Relaxed structures from a DFT study of the gas-phase insertion SiH2(CH3)2 + SiH2 → CH3SiH(CH3)SiH3

They can include metastable forms and fragments. Learned potentials proposed many of the starting structures.

A free molecule (2 C, 10 H and 2 Si atoms, singlet), relaxed in ωB97X-D3(BJ):
14
pbc="F F F"
C -0.083 -0.076 1.858
H -1.137 0.243 1.892
H 0.518 0.681 2.385
H 0.003 -1.026 2.41
Si 0.488 -0.285 0.083
H 1.924 -0.693 0.074
C -0.532 -1.596 -0.789
H -0.452 -2.564 -0.27
H -1.595 -1.309 -0.812
H -0.197 -1.738 -1.828
Si 0.303 1.743 -1.055
H 0.761 1.613 -2.467
H 1.113 2.81 -0.402
H -1.117 2.197 -1.077

An intermediate (2 C, 10 H and 2 Si atoms, singlet), relaxed in ωB97X-D3(BJ):
14
pbc="F F F"
C -0.914 1.421 -0.351
H -1.699 0.941 -0.955
H -1.4 1.996 0.452
H -0.369 2.129 -0.998
Si 0.282 0.151 0.328
H -1.197 -1.257 0.354
H 1.329 0.865 1.111
C 1.111 -0.721 -1.105
H 0.372 -1.251 -1.726
H 1.859 -1.451 -0.762
H 1.622 0.021 -1.741
Si -0.848 -1.448 1.836
H -0.799 0.071 2.05
H 0.651 -1.467 1.51

An intermediate (2 C, 10 H and 2 Si atoms, singlet), relaxed in ωB97X-D3(BJ):
14
pbc="F F F"
C -0.046 0.053 1.752
H -0.269 -0.881 2.294
H 0.758 0.59 2.271
H -0.951 0.681 1.774
Si 0.413 -0.337 -0.008
H 0.028 0.799 -1.047
H 1.809 -0.785 -0.214
C -0.764 -1.601 -0.725
H -1.808 -1.261 -0.639
H -0.668 -2.554 -0.179
H -0.55 -1.793 -1.788
Si 1.047 2.149 -0.647
H -0.297 2.851 -0.704
H 1.3 2.09 -2.14
